Relaxed point defects in AgGaO2 (R-3m)

Each is one defect in a periodic cell, named by the atoms that it adds and removes. Nearby atoms may have rearranged, and its site needn't be the most stable one. Unless it was free, the lattice is the bulk crystal's, which may come from another functional.

O in place of one Ag atom (Ag17Ga18O37, charge +1), loosely relaxed in r2SCAN:
72
Lattice="-2.9838 -6.8909 6.2087 -7.4596 -0.8614 -6.2087 0 -8.6136 -6.2087" pbc="T T T"
O -7.457 -9.474 -10.261
Ga -5.997 -10.32 -9.334
Ga -7.464 -7.786 -9.333
O -7.466 -11.227 -8.276
O -5.941 -8.6 -8.272
O -2.966 -8.603 -8.295
O -7.463 -6.037 -8.312
Ag -9.02 -13.871 -6.204
Ag -7.483 -11.216 -6.196
Ag -4.486 -11.182 -6.208
Ag -5.956 -8.602 -6.195
Ag -2.928 -8.599 -6.195
Ag -7.436 -6.003 -6.222
Ag -4.471 -6.003 -6.198
Ag -6.015 -3.351 -6.212
O -8.944 -13.786 -4.113
O -5.983 -13.769 -4.118
O -7.465 -11.192 -4.102
O -4.476 -11.204 -4.105
O -1.5 -11.212 -4.106
O -8.966 -8.607 -4.093
O -5.97 -8.613 -4.105
O -2.992 -8.606 -4.102
O -7.447 -6.022 -4.124
O -4.474 -6.018 -4.103
O -1.506 -6.025 -4.103
O -5.974 -3.447 -4.12
O -2.983 -3.439 -4.109
Ga -7.467 -14.647 -3.09
Ga -8.952 -12.078 -3.101
Ga -2.982 -12.058 -3.093
Ga -5.972 -12.048 -3.095
Ga -7.461 -9.474 -3.093
Ga -4.468 -9.471 -3.101
Ga -1.465 -9.457 -3.127
Ga -8.906 -6.873 -3.131
Ga -5.958 -6.888 -3.094
Ga -2.986 -6.891 -3.084
Ga -7.463 -4.295 -3.097
Ga -4.485 -4.292 -3.101
Ga -1.5 -4.32 -3.093
Ga -2.987 -1.72 -3.088
O -7.457 -12.915 -2.085
O -4.478 -12.928 -2.086
O -8.968 -10.344 -2.098
O -5.971 -10.33 -2.085
O -2.983 -10.336 -2.092
O -4.487 -7.752 -2.082
O -7.465 -7.746 -2.096
O -1.517 -7.74 -2.066
O -8.956 -5.189 -2.092
O -5.973 -5.165 -2.092
O -3 -5.156 -2.079
O -4.485 -2.574 -2.099
O -1.483 -2.586 -2.099
O -10.287 -7.858 -0.616
Ag -4.468 -12.967 0.014
Ag -2.984 -10.366 -0.012
Ag -5.968 -10.322 0.009
Ag -7.518 -7.742 0.004
Ag -4.486 -7.736 0.019
Ag -1.499 -7.749 0.014
Ag -6.011 -5.164 -0.003
Ag -2.978 -5.146 0.018
Ag -1.473 -2.513 0.005
O -2.986 -10.35 2.074
O -7.446 -7.742 2.101
O -4.448 -7.732 2.13
O -2.99 -5.209 2.127
Ga -2.983 -8.664 3.078
Ga -4.521 -6.003 3.097
O -2.953 -6.912 4.149

O in place of one Ag atom (Ag17Ga18O37, charge -1), loosely relaxed in r2SCAN:
72
Lattice="-2.9838 -6.8909 6.2087 -7.4596 -0.8614 -6.2087 0 -8.6136 -6.2087" pbc="T T T"
O -7.465 -9.473 -10.268
Ga -6 -10.32 -9.34
Ga -7.462 -7.785 -9.335
O -7.462 -11.226 -8.283
O -5.945 -8.603 -8.284
O -2.974 -8.608 -8.323
O -7.462 -6.038 -8.318
Ag -9.009 -13.886 -6.208
Ag -7.472 -11.223 -6.2
Ag -4.457 -11.18 -6.221
Ag -5.939 -8.608 -6.201
Ag -2.874 -8.605 -6.211
Ag -7.453 -6.004 -6.222
Ag -4.465 -6.021 -6.207
Ag -6.015 -3.365 -6.21
O -8.946 -13.782 -4.105
O -5.982 -13.77 -4.122
O -7.462 -11.19 -4.106
O -4.477 -11.195 -4.119
O -1.493 -11.204 -4.111
O -8.971 -8.604 -4.094
O -5.975 -8.614 -4.106
O -2.99 -8.605 -4.105
O -7.452 -6.026 -4.122
O -4.479 -6.028 -4.107
O -1.502 -6.031 -4.105
O -5.972 -3.449 -4.109
O -2.984 -3.443 -4.116
Ga -7.468 -14.648 -3.097
Ga -8.952 -12.073 -3.105
Ga -5.968 -12.052 -3.106
Ga -2.979 -12.054 -3.111
Ga -7.464 -9.474 -3.096
Ga -4.466 -9.47 -3.113
Ga -1.466 -9.458 -3.129
Ga -8.928 -6.871 -3.117
Ga -5.969 -6.892 -3.105
Ga -2.986 -6.891 -3.098
Ga -7.463 -4.299 -3.102
Ga -4.484 -4.297 -3.112
Ga -1.495 -4.319 -3.11
Ga -2.991 -1.719 -3.108
O -7.451 -12.915 -2.099
O -4.474 -12.917 -2.117
O -8.958 -10.341 -2.109
O -5.964 -10.333 -2.105
O -2.979 -10.334 -2.111
O -7.468 -7.752 -2.108
O -4.488 -7.752 -2.099
O -1.519 -7.738 -2.072
O -8.956 -5.18 -2.11
O -5.971 -5.176 -2.105
O -2.996 -5.159 -2.101
O -4.484 -2.577 -2.111
O -1.494 -2.587 -2.118
Ag -4.429 -13.009 -0.003
Ag -2.986 -10.371 -0.016
Ag -5.974 -10.349 -0.005
Ag -7.558 -7.759 0
Ag -4.501 -7.754 0.001
Ag -1.504 -7.746 0.013
Ag -5.999 -5.175 -0.01
Ag -2.98 -5.142 -0.002
Ag -1.434 -2.489 -0.006
O -2.983 -10.349 2.085
O -7.457 -7.748 2.1
O -4.461 -7.743 2.104
O -2.987 -5.185 2.103
Ga -2.99 -8.652 3.092
Ga -4.507 -6.009 3.085
O -2.995 -6.892 4.101
O -3.018 -6.886 5.606

O in place of one Ag atom (Ag17Ga18O37, charge -3), loosely relaxed in r2SCAN:
72
Lattice="-2.9838 -6.8909 6.2087 -7.4596 -0.8614 -6.2087 0 -8.6136 -6.2087" pbc="T T T"
O -7.471 -9.532 -10.181
Ga -7.451 -7.792 -9.395
Ga -5.994 -10.335 -9.293
O -7.454 -11.268 -8.264
O -5.947 -8.61 -8.251
O -2.965 -8.64 -8.31
O -7.479 -6.045 -8.292
O -10.108 -15.341 -6.204
Ag -8.878 -13.563 -6.217
Ag -7.419 -11.176 -6.177
Ag -4.457 -11.196 -6.223
Ag -5.923 -8.604 -6.187
Ag -2.826 -8.618 -6.208
Ag -7.454 -6.045 -6.213
Ag -4.383 -6.049 -6.181
Ag -5.989 -3.434 -6.201
O -1.493 -11.18 -4.156
O -8.915 -8.676 -4.151
O -5.976 -13.813 -4.11
O -7.441 -11.21 -4.075
O -4.474 -11.191 -4.136
O -5.953 -8.634 -4.107
O -2.984 -8.611 -4.104
O -7.453 -6.073 -4.133
O -4.482 -6.052 -4.095
O -1.516 -6.027 -4.071
O -5.974 -3.478 -4.107
O -3.006 -3.478 -4.112
O -8.911 -13.749 -4.011
Ga -7.458 -14.662 -3.073
Ga -8.945 -12.077 -3.053
Ga -5.953 -12.081 -3.101
Ga -2.973 -12.078 -3.148
Ga -7.457 -9.486 -3.091
Ga -4.464 -9.484 -3.119
Ga -1.474 -9.479 -3.095
Ga -8.984 -6.927 -3.063
Ga -5.993 -6.916 -3.1
Ga -2.982 -6.902 -3.093
Ga -7.469 -4.326 -3.132
Ga -4.493 -4.327 -3.1
Ga -1.497 -4.329 -3.101
Ga -3.009 -1.736 -3.138
O -4.47 -12.919 -2.17
O -8.938 -5.155 -2.208
O -7.413 -12.921 -2.053
O -8.953 -10.363 -2.088
O -5.947 -10.342 -2.101
O -2.979 -10.348 -2.122
O -7.467 -7.782 -2.119
O -4.49 -7.769 -2.107
O -1.53 -7.749 -2.067
O -5.975 -5.203 -2.103
O -3.015 -5.173 -2.092
O -4.491 -2.614 -2.099
O -1.518 -2.611 -2.12
Ag -4.333 -13.051 -0.022
Ag -5.976 -10.376 -0.003
Ag -3.016 -10.343 -0.007
Ag -4.596 -7.793 -0.031
Ag -1.497 -7.771 -0.005
Ag -8.027 -7.653 0.02
Ag -6.02 -5.231 0.001
Ag -3.005 -5.186 -0.019
Ag -1.462 -2.551 -0.032
O -4.538 -7.808 2.032
O -2.989 -5.173 2.041
O -2.985 -10.35 2.108
O -7.483 -7.77 2.143
Ga -2.996 -8.621 3.071
Ga -4.456 -6.063 3.1
O -3.01 -6.959 3.963

O in place of one Ag atom (Ag17Ga18O37, charge -2, atomic moments summing to 0.9 μB), loosely relaxed in r2SCAN:
72
Lattice="-2.9838 -6.8909 6.2087 -7.4596 -0.8614 -6.2087 0 -8.6136 -6.2087" pbc="T T T"
O -7.457 -9.469 -10.148
Ga -5.994 -10.319 -9.286
Ga -7.458 -7.771 -9.296
O -2.964 -8.614 -8.33
O -7.467 -6.026 -8.301
O -7.464 -11.244 -8.246
O -5.928 -8.586 -8.239
O -10.4 -16.245 -6.212
Ag -9.058 -13.964 -6.201
Ag -7.478 -11.256 -6.175
Ag -4.445 -11.174 -6.215
Ag -5.918 -8.604 -6.176
Ag -2.814 -8.607 -6.216
Ag -7.458 -5.987 -6.206
Ag -4.458 -6.017 -6.203
Ag -6.042 -3.324 -6.202
O -8.904 -8.643 -4.156
O -8.946 -13.778 -4.071
O -5.97 -13.785 -4.112
O -7.446 -11.209 -4.093
O -4.474 -11.182 -4.119
O -1.482 -11.18 -4.104
O -5.958 -8.618 -4.099
O -2.98 -8.604 -4.099
O -7.462 -6.031 -4.111
O -4.489 -6.028 -4.109
O -1.493 -6.023 -4.095
O -3.001 -3.453 -4.122
O -5.982 -3.444 -4.084
Ga -7.456 -14.649 -3.084
Ga -8.951 -12.063 -3.094
Ga -5.952 -12.066 -3.102
Ga -2.971 -12.057 -3.128
Ga -7.459 -9.48 -3.101
Ga -4.46 -9.471 -3.113
Ga -1.469 -9.46 -3.097
Ga -8.975 -6.905 -3.117
Ga -5.983 -6.895 -3.099
Ga -2.985 -6.884 -3.111
Ga -7.474 -4.308 -3.087
Ga -4.492 -4.3 -3.111
Ga -1.493 -4.303 -3.116
Ga -2.991 -1.717 -3.127
O -7.442 -12.912 -2.087
O -4.464 -12.92 -2.134
O -8.952 -10.341 -2.111
O -5.955 -10.336 -2.104
O -2.979 -10.336 -2.105
O -7.463 -7.762 -2.116
O -4.485 -7.748 -2.113
O -1.54 -7.724 -2.058
O -8.961 -5.18 -2.123
O -5.971 -5.182 -2.096
O -3 -5.155 -2.117
O -4.477 -2.584 -2.101
O -1.498 -2.582 -2.132
Ag -4.401 -13.058 -0.01
Ag -5.978 -10.354 -0.008
Ag -2.987 -10.392 -0.007
Ag -7.639 -7.768 0.004
Ag -4.533 -7.767 -0.034
Ag -1.495 -7.755 -0.002
Ag -6.016 -5.198 0.002
Ag -2.978 -5.122 -0.038
Ag -1.403 -2.429 -0.013
O -4.517 -7.78 2.031
O -2.982 -5.122 2.029
O -2.98 -10.339 2.092
O -7.48 -7.753 2.121
Ga -2.984 -8.594 3.082
Ga -4.451 -6.044 3.074
O -2.987 -6.896 3.934

O in place of one Ga atom (Ag18Ga17O37, charge +1), loosely relaxed in r2SCAN:
72
Lattice="-2.9838 -6.8909 6.2087 -7.4596 -0.8614 -6.2087 0 -8.6136 -6.2087" pbc="T T T"
O -7.462 -9.493 -10.322
Ga -5.975 -10.346 -9.303
Ga -7.473 -7.784 -9.309
O -7.474 -11.201 -8.315
O -5.973 -8.625 -8.294
O -2.98 -8.628 -8.293
O -7.408 -6.007 -8.336
Ag -7.469 -11.3 -6.261
Ag -8.976 -13.806 -6.241
Ag -4.473 -11.206 -6.196
Ag -8.932 -8.609 -6.208
Ag -5.941 -8.617 -6.2
Ag -2.978 -8.612 -6.197
Ag -7.41 -6.011 -6.226
Ag -4.477 -6.03 -6.21
Ag -5.833 -3.379 -6.179
Ag -7.461 -0.878 -6.211
O -7.472 -11.439 -4.259
O -8.967 -13.886 -4.151
O -9.075 -8.546 -4.164
O -5.833 -8.513 -4.176
O -5.969 -13.816 -4.112
O -4.505 -11.194 -4.107
O -1.498 -11.201 -4.123
O -2.958 -8.601 -4.11
O -7.467 -6.022 -4.127
O -4.455 -5.989 -4.108
O -1.475 -6.016 -4.116
O -5.964 -3.442 -4.095
O -2.959 -3.44 -4.092
Ga -8.928 -12.171 -3.259
Ga -7.451 -14.672 -3.089
Ga -6.003 -12.048 -3.139
Ga -3.002 -12.047 -3.104
Ga -1.512 -9.479 -3.124
Ga -4.546 -9.449 -3.143
Ga -8.934 -6.914 -3.097
Ga -5.99 -6.934 -3.126
Ga -2.992 -6.89 -3.107
Ga -7.464 -4.321 -3.117
Ga -4.469 -4.317 -3.085
Ga -1.474 -4.309 -3.084
Ga -2.988 -1.733 -3.084
O -7.758 -9.69 -2.759
O -7.49 -12.922 -2.113
O -4.497 -12.923 -2.09
O -8.766 -10.303 -2.102
O -3.014 -10.326 -2.112
O -1.483 -7.75 -2.091
O -4.469 -7.747 -2.094
O -5.962 -5.155 -2.094
O -2.953 -5.164 -2.077
O -8.972 -5.148 -2.108
O -4.464 -2.592 -2.08
O -1.417 -2.572 -2.116
O -5.953 -10.407 -2.021
O -7.465 -7.554 -1.974
Ag -4.484 -12.921 -0.002
Ag -5.876 -10.365 0.027
Ag -2.964 -10.321 -0.019
Ag -4.476 -7.737 -0.026
Ag -7.444 -7.642 0.045
Ag -5.965 -5.172 -0.003
Ag -2.955 -5.174 0.021
Ag -1.45 -2.581 -0.011
O -2.924 -10.306 2.102
O -7.461 -7.78 2.113
O -4.536 -7.739 2.064
O -3.006 -5.161 2.115
Ga -3.045 -8.55 2.967
Ga -4.482 -6.022 3.115
O -2.987 -6.928 4.109

O in place of one Ga atom (Ag18Ga17O37, charge -1), loosely relaxed in r2SCAN:
72
Lattice="-2.9838 -6.8909 6.2087 -7.4596 -0.8614 -6.2087 0 -8.6136 -6.2087" pbc="T T T"
O -7.463 -9.487 -10.332
Ga -5.969 -10.348 -9.311
Ga -7.457 -7.779 -9.32
O -7.487 -11.178 -8.337
O -5.975 -8.651 -8.3
O -2.964 -8.646 -8.3
O -7.396 -6.026 -8.339
Ag -7.47 -11.223 -6.272
Ag -8.963 -13.793 -6.248
Ag -4.494 -11.191 -6.195
Ag -5.978 -8.619 -6.2
Ag -2.973 -8.609 -6.218
Ag -4.475 -6.061 -6.216
Ag -7.44 -6.024 -6.237
Ag -5.948 -3.461 -6.167
O -7.454 -11.519 -4.281
O -8.968 -13.9 -4.151
O -9.084 -8.495 -4.175
O -5.84 -8.493 -4.165
O -7.465 -5.969 -4.152
O -5.948 -13.892 -4.137
O -4.542 -11.169 -4.086
O -1.53 -11.17 -4.125
O -2.945 -8.578 -4.134
O -4.448 -5.986 -4.101
O -1.474 -6.013 -4.11
O -5.964 -3.427 -4.096
O -2.937 -3.449 -4.062
Ga -8.884 -12.148 -3.248
Ga -6.029 -12.143 -3.229
Ga -4.509 -9.401 -3.228
Ga -7.456 -14.708 -3.11
Ga -3.026 -12.035 -3.1
Ga -1.512 -9.466 -3.122
Ga -8.917 -6.906 -3.116
Ga -6.01 -6.904 -3.108
Ga -2.985 -6.87 -3.104
Ga -7.475 -4.302 -3.107
Ga -4.46 -4.303 -3.084
Ga -1.438 -4.305 -3.083
Ga -2.952 -1.738 -3.083
O -7.459 -9.728 -2.408
O -7.461 -13.012 -2.123
O -4.534 -12.901 -2.11
O -8.707 -10.47 -2.054
O -3.079 -10.294 -2.128
O -4.471 -7.755 -2.102
O -1.487 -7.749 -2.104
O -2.94 -5.159 -2.076
O -9.004 -5.087 -2.124
O -5.94 -5.101 -2.116
O -4.446 -2.582 -2.083
O -1.376 -2.574 -2.107
O -6.22 -10.465 -2.038
O -7.467 -7.356 -1.974
Ag -4.485 -12.908 -0.008
Ag -2.984 -10.315 -0.02
Ag -10.435 -7.758 -0.008
Ag -4.483 -7.752 -0.014
Ag -7.46 -7.706 0.022
Ag -1.489 -7.74 -0.002
Ag -5.962 -5.182 -0.029
Ag -2.977 -5.164 0.025
Ag -1.47 -2.573 -0.009
Ag -5.975 -10.347 0.064
O -2.923 -10.327 2.105
O -7.451 -7.807 2.109
O -4.506 -7.766 2.083
O -3.015 -5.128 2.119
Ga -2.937 -8.56 2.978
Ga -4.462 -6.043 3.105
O -2.98 -6.908 4.113

O in place of one Ga atom (Ag18Ga17O37, charge -3), loosely relaxed in r2SCAN:
72
Lattice="-2.9838 -6.8909 6.2087 -7.4596 -0.8614 -6.2087 0 -8.6136 -6.2087" pbc="T T T"
O -7.461 -9.463 -10.357
Ga -5.957 -10.34 -9.372
Ga -7.464 -7.77 -9.315
O -7.461 -11.216 -8.465
O -5.979 -8.657 -8.317
O -2.991 -8.642 -8.279
O -7.492 -6.079 -8.292
Ag -7.477 -10.923 -6.486
Ag -8.927 -13.728 -6.193
Ag -4.515 -11.179 -6.184
Ag -2.987 -8.61 -6.189
Ag -5.928 -8.55 -6.202
Ag -7.464 -6.026 -6.197
Ag -5.952 -3.441 -6.236
Ag -4.471 -6.033 -6.124
O -7.473 -10.325 -4.585
O -1.509 -11.2 -4.164
O -9.216 -8.396 -4.21
O -5.704 -8.399 -4.185
O -8.974 -13.831 -4.078
O -5.948 -13.837 -4.056
O -7.45 -11.714 -4.098
O -4.493 -11.208 -4.089
O -2.956 -8.595 -4.104
O -7.448 -5.99 -4.117
O -1.502 -6.023 -4.092
O -5.932 -3.443 -4.148
O -2.99 -3.443 -4.094
O -4.439 -5.97 -4.045
Ga -1.517 -9.476 -3.165
Ga -7.46 -14.655 -3.085
Ga -2.993 -12.042 -3.097
Ga -4.587 -9.462 -3.1
Ga -8.916 -6.925 -3.082
Ga -5.995 -6.929 -3.06
Ga -2.995 -6.895 -3.075
Ga -7.458 -4.324 -3.146
Ga -4.471 -4.299 -3.07
Ga -1.487 -4.297 -3.101
Ga -2.971 -1.729 -3.086
Ga -8.974 -12.057 -2.992
Ga -5.948 -12.053 -2.961
O -4.452 -12.964 -2.056
O -2.959 -10.32 -2.127
O -1.476 -7.766 -2.116
O -2.964 -5.155 -2.06
O -8.958 -5.112 -2.101
O -5.96 -5.109 -2.079
O -4.485 -2.573 -2.095
O -1.503 -2.593 -2.111
O -7.469 -13.005 -1.999
O -9.1 -10.437 -2.047
O -5.811 -10.434 -2.002
O -4.442 -7.733 -2.037
O -7.461 -7.531 -2.016
Ag -4.46 -12.91 0.029
Ag -5.951 -10.33 0.023
Ag -2.96 -10.32 -0.014
Ag -7.451 -7.713 0.001
Ag -4.481 -7.739 0.042
Ag -1.541 -7.669 -0.013
Ag -5.987 -5.116 0.041
Ag -3.001 -5.144 0.041
Ag -1.496 -2.588 -0.035
O -2.988 -10.368 2.089
O -7.452 -7.764 2.096
O -4.512 -7.77 2.127
O -3.013 -5.111 2.13
Ga -2.872 -8.612 3.076
Ga -4.455 -6.055 3.111
O -2.999 -6.888 4.136
Ag -2.979 -6.876 6.194

O in place of one Ga atom (Ag18Ga17O37, charge -2, atomic moments summing to 0.9 μB), loosely relaxed in r2SCAN:
72
Lattice="-2.9838 -6.8909 6.2087 -7.4596 -0.8614 -6.2087 0 -8.6136 -6.2087" pbc="T T T"
O -7.461 -9.463 -10.346
Ga -5.958 -10.341 -9.368
Ga -7.466 -7.769 -9.314
O -7.46 -11.206 -8.424
O -5.977 -8.647 -8.309
O -2.99 -8.633 -8.287
O -7.505 -6.086 -8.28
Ag -7.473 -10.855 -6.439
Ag -8.933 -13.744 -6.196
Ag -4.501 -11.186 -6.19
Ag -2.968 -8.607 -6.195
Ag -5.876 -8.507 -6.218
Ag -7.468 -6.018 -6.191
Ag -5.96 -3.442 -6.233
Ag -4.46 -6.005 -6.14
O -7.466 -10.28 -4.525
O -1.497 -11.197 -4.156
O -9.205 -8.417 -4.224
O -5.741 -8.439 -4.188
O -8.967 -13.81 -4.076
O -5.951 -13.816 -4.065
O -7.452 -11.648 -4.108
O -4.488 -11.214 -4.1
O -2.962 -8.601 -4.106
O -7.448 -5.996 -4.119
O -4.453 -5.986 -4.053
O -1.503 -6.031 -4.089
O -5.943 -3.442 -4.141
O -2.997 -3.446 -4.097
Ga -1.516 -9.48 -3.161
Ga -7.457 -14.653 -3.095
Ga -2.98 -12.049 -3.1
Ga -4.574 -9.473 -3.096
Ga -8.911 -6.935 -3.086
Ga -6.001 -6.937 -3.064
Ga -3.001 -6.898 -3.083
Ga -7.456 -4.324 -3.134
Ga -4.478 -4.302 -3.076
Ga -1.499 -4.301 -3.102
Ga -2.975 -1.729 -3.09
Ga -8.997 -12.071 -2.973
Ga -5.911 -12.076 -2.956
O -4.43 -12.979 -2.054
O -9.096 -10.442 -2.051
O -2.954 -10.328 -2.118
O -1.48 -7.772 -2.101
O -2.975 -5.162 -2.064
O -8.953 -5.121 -2.099
O -5.96 -5.115 -2.077
O -4.489 -2.572 -2.09
O -1.505 -2.594 -2.115
O -7.459 -12.979 -2.025
O -5.807 -10.451 -2.013
O -4.45 -7.744 -2.047
O -7.46 -7.548 -2.021
Ag -4.456 -12.917 0.032
Ag -5.961 -10.33 0.015
Ag -2.972 -10.331 -0.015
Ag -10.435 -7.741 -0.014
Ag -7.458 -7.723 -0.003
Ag -4.499 -7.746 0.033
Ag -1.579 -7.648 -0.023
Ag -5.988 -5.127 0.03
Ag -3.006 -5.137 0.034
Ag -1.487 -2.583 -0.033
O -2.985 -10.373 2.087
O -7.458 -7.758 2.096
O -4.515 -7.77 2.116
O -3.004 -5.119 2.121
Ga -2.883 -8.616 3.081
Ga -4.448 -6.06 3.104
O -2.989 -6.898 4.13

Ag in place of one O atom (Ag19Ga18O35, charge +1), loosely relaxed in r2SCAN:
72
Lattice="-2.9838 -6.8909 6.2087 -7.4596 -0.8614 -6.2087 0 -8.6136 -6.2087" pbc="T T T"
Ag -7.406 -10.226 -11.049
Ga -7.451 -7.732 -9.348
Ga -5.825 -10.412 -9.098
O -7.451 -11.192 -8.297
O -6.003 -8.657 -8.324
O -2.967 -8.651 -8.311
O -7.455 -6.068 -8.298
Ag -8.746 -13.562 -6.185
Ag -7.392 -11.129 -6.172
Ag -8.928 -8.634 -6.246
Ag -5.944 -8.62 -6.2
Ag -2.886 -8.622 -6.197
Ag -7.47 -6.067 -6.208
Ag -4.525 -6.084 -6.193
Ag -5.941 -3.539 -6.212
Ag -4.437 -11.22 -6.136
O -8.92 -8.674 -4.162
O -8.922 -13.797 -4.087
O -5.973 -13.808 -4.116
O -7.443 -11.235 -4.081
O -4.481 -11.22 -4.063
O -1.499 -11.235 -4.065
O -2.994 -8.672 -4.073
O -5.972 -8.646 -4.1
O -7.454 -6.057 -4.118
O -4.484 -6.073 -4.105
O -1.508 -6.039 -4.1
O -5.955 -3.497 -4.065
O -2.998 -3.481 -4.09
Ga -8.943 -6.939 -3.181
Ga -7.443 -14.679 -3.097
Ga -8.937 -12.085 -3.075
Ga -5.973 -12.094 -3.079
Ga -3.004 -12.117 -3.082
Ga -7.465 -9.504 -3.092
Ga -4.515 -9.506 -3.089
Ga -5.977 -6.934 -3.089
Ga -2.987 -6.931 -3.123
Ga -7.458 -4.367 -3.082
Ga -4.453 -4.376 -3.085
Ga -1.491 -4.335 -3.082
Ga -2.944 -1.759 -3.099
Ga -1.618 -9.553 -2.933
O -1.44 -7.801 -2.151
O -7.453 -12.969 -2.071
O -4.481 -12.968 -2.095
O -8.952 -10.368 -2.097
O -5.984 -10.36 -2.065
O -7.48 -7.777 -2.105
O -4.47 -7.783 -2.096
O -8.954 -5.203 -2.095
O -5.965 -5.208 -2.086
O -2.976 -5.227 -2.092
O -1.475 -2.62 -2.101
O -3.038 -10.398 -2.027
O -4.405 -2.664 -2.016
Ag -3.06 -14.554 -0.427
Ag -4.714 -12.637 0.02
Ag -6.05 -10.229 0.026
Ag -4.499 -7.775 -0.022
Ag -7.601 -7.734 0.016
Ag -5.919 -5.201 0.004
Ag -2.98 -5.208 -0.016
Ag -1.515 -2.653 -0.002
Ag -2.992 -10.324 0.053
O -4.497 -7.811 2.047
O -2.977 -10.381 2.119
O -2.986 -5.163 2.058
O -7.46 -7.81 2.15
Ga -4.486 -6.075 3.025
Ga -2.973 -8.656 3.068
O -2.983 -6.937 3.931

Ag in place of one O atom (Ag19Ga18O35, charge +3), loosely relaxed in r2SCAN:
72
Lattice="-2.9838 -6.8909 6.2087 -7.4596 -0.8614 -6.2087 0 -8.6136 -6.2087" pbc="T T T"
Ag -6.597 -9.24 -11.311
Ga -7.461 -7.581 -9.14
Ga -5.812 -10.452 -9.03
O -7.465 -11.13 -8.334
O -6.034 -8.658 -8.346
O -2.994 -8.635 -8.29
O -7.441 -5.943 -8.242
Ag -1.031 -8.774 -6.663
Ag -8.928 -13.713 -6.229
Ag -7.478 -11.199 -6.184
Ag -6.187 -8.615 -6.193
Ag -7.447 -5.991 -6.168
Ag -4.518 -5.958 -6.214
Ag -5.995 -3.318 -6.176
Ag -4.475 -11.275 -6.115
Ag -3.492 -8.596 -6.132
O -8.975 -13.832 -4.092
O -5.978 -13.782 -4.122
O -7.457 -11.203 -4.088
O -4.476 -11.205 -4.051
O -1.482 -11.15 -4.072
O -2.96 -8.651 -4.066
O -8.917 -8.613 -4.15
O -5.947 -8.616 -4.106
O -1.435 -6.054 -4.1
O -7.431 -6.001 -4.112
O -4.454 -6.03 -4.13
O -5.951 -3.369 -4.063
O -2.975 -3.439 -4.088
Ga -7.432 -14.633 -3.095
Ga -5.973 -12.063 -3.073
Ga -3.002 -12.095 -3.073
Ga -8.924 -12.004 -3.066
Ga -7.451 -9.461 -3.095
Ga -4.511 -9.488 -3.056
Ga -8.916 -6.877 -3.137
Ga -5.945 -6.885 -3.11
Ga -2.969 -6.908 -3.141
Ga -7.445 -4.305 -3.114
Ga -4.43 -4.348 -3.1
Ga -1.484 -4.269 -3.086
Ga -2.927 -1.734 -3.071
Ga -1.635 -9.572 -2.947
O -1.401 -7.81 -2.184
O -4.487 -12.97 -2.081
O -7.48 -12.939 -2.092
O -8.939 -10.294 -2.067
O -5.984 -10.345 -2.064
O -7.426 -7.732 -2.125
O -4.44 -7.748 -2.101
O -2.929 -5.211 -2.118
O -8.932 -5.148 -2.111
O -5.943 -5.14 -2.111
O -1.455 -2.562 -2.058
O -3.047 -10.391 -2.009
O -4.362 -2.651 -1.995
Ag -4.453 -12.948 0.015
Ag -5.951 -10.369 0.023
Ag -7.203 -7.78 -0.045
Ag -4.405 -7.765 -0.013
Ag -1.52 -7.774 -0.033
Ag -5.958 -5.159 -0.014
Ag -2.971 -5.211 -0.03
Ag -3.005 -10.355 0.066
Ag -1.538 -2.728 0.051
O -2.968 -10.341 2.134
O -7.494 -7.766 2.138
O -4.49 -7.765 2.077
O -2.96 -5.131 2.053
Ga -4.457 -6.014 2.991
Ga -2.944 -8.598 3.078
O -2.938 -6.867 3.988

Ag in place of one O atom (Ag19Ga18O35, charge -1), loosely relaxed in r2SCAN:
72
Lattice="-2.9838 -6.8909 6.2087 -7.4596 -0.8614 -6.2087 0 -8.6136 -6.2087" pbc="T T T"
Ag -7.011 -9.385 -11.062
Ga -7.432 -7.688 -9.217
Ga -5.872 -10.383 -9.093
O -7.445 -11.166 -8.262
O -2.935 -8.612 -8.339
O -7.43 -5.994 -8.287
O -5.948 -8.609 -8.241
Ag -1.05 -8.878 -6.796
Ag -8.982 -13.857 -6.186
Ag -7.485 -11.252 -6.155
Ag -7.444 -6.017 -6.19
Ag -4.524 -5.917 -6.186
Ag -6.098 -3.28 -6.173
Ag -4.489 -11.221 -6.141
Ag -6.173 -8.618 -6.136
Ag -3.498 -8.53 -6.143
O -8.852 -8.638 -4.169
O -8.889 -13.753 -4.06
O -5.951 -13.758 -4.116
O -7.406 -11.198 -4.057
O -4.454 -11.177 -4.057
O -7.416 -6.011 -4.098
O -4.467 -6.025 -4.096
O -1.475 -5.997 -4.079
O -2.981 -3.443 -4.101
O -1.463 -11.21 -4.048
O -5.939 -8.614 -4.047
O -2.995 -8.601 -4.036
O -5.936 -3.448 -4.026
Ga -8.9 -6.878 -3.163
Ga -7.413 -14.632 -3.073
Ga -5.926 -12.052 -3.062
Ga -2.954 -12.052 -3.07
Ga -8.901 -12.032 -3.076
Ga -7.426 -9.471 -3.066
Ga -1.479 -9.469 -3.114
Ga -5.949 -6.891 -3.075
Ga -2.962 -6.884 -3.109
Ga -7.439 -4.301 -3.063
Ga -4.448 -4.322 -3.096
Ga -1.468 -4.286 -3.118
Ga -2.934 -1.72 -3.106
Ga -4.451 -9.467 -3.048
O -7.421 -12.915 -2.063
O -4.437 -12.941 -2.111
O -8.932 -10.321 -2.1
O -2.95 -10.332 -2.073
O -1.446 -7.751 -2.113
O -7.437 -7.742 -2.094
O -4.454 -7.723 -2.08
O -8.925 -5.184 -2.088
O -5.943 -5.171 -2.075
O -2.958 -5.169 -2.112
O -1.451 -2.581 -2.133
O -5.934 -10.334 -2.047
O -4.395 -2.613 -2.032
Ag -4.465 -13.008 0.015
Ag -2.974 -10.385 0.006
Ag -5.974 -10.343 0.029
Ag -7.471 -7.761 0.019
Ag -4.496 -7.774 -0.023
Ag -1.547 -7.782 -0.028
Ag -5.991 -5.172 0.006
Ag -3.001 -5.206 -0.039
Ag -1.559 -2.776 0.032
O -4.479 -7.776 2.032
O -2.947 -5.09 2.024
O -2.943 -10.35 2.09
O -7.426 -7.749 2.159
Ga -2.923 -8.613 3.016
Ga -4.43 -6.006 2.969
O -2.914 -6.875 3.84
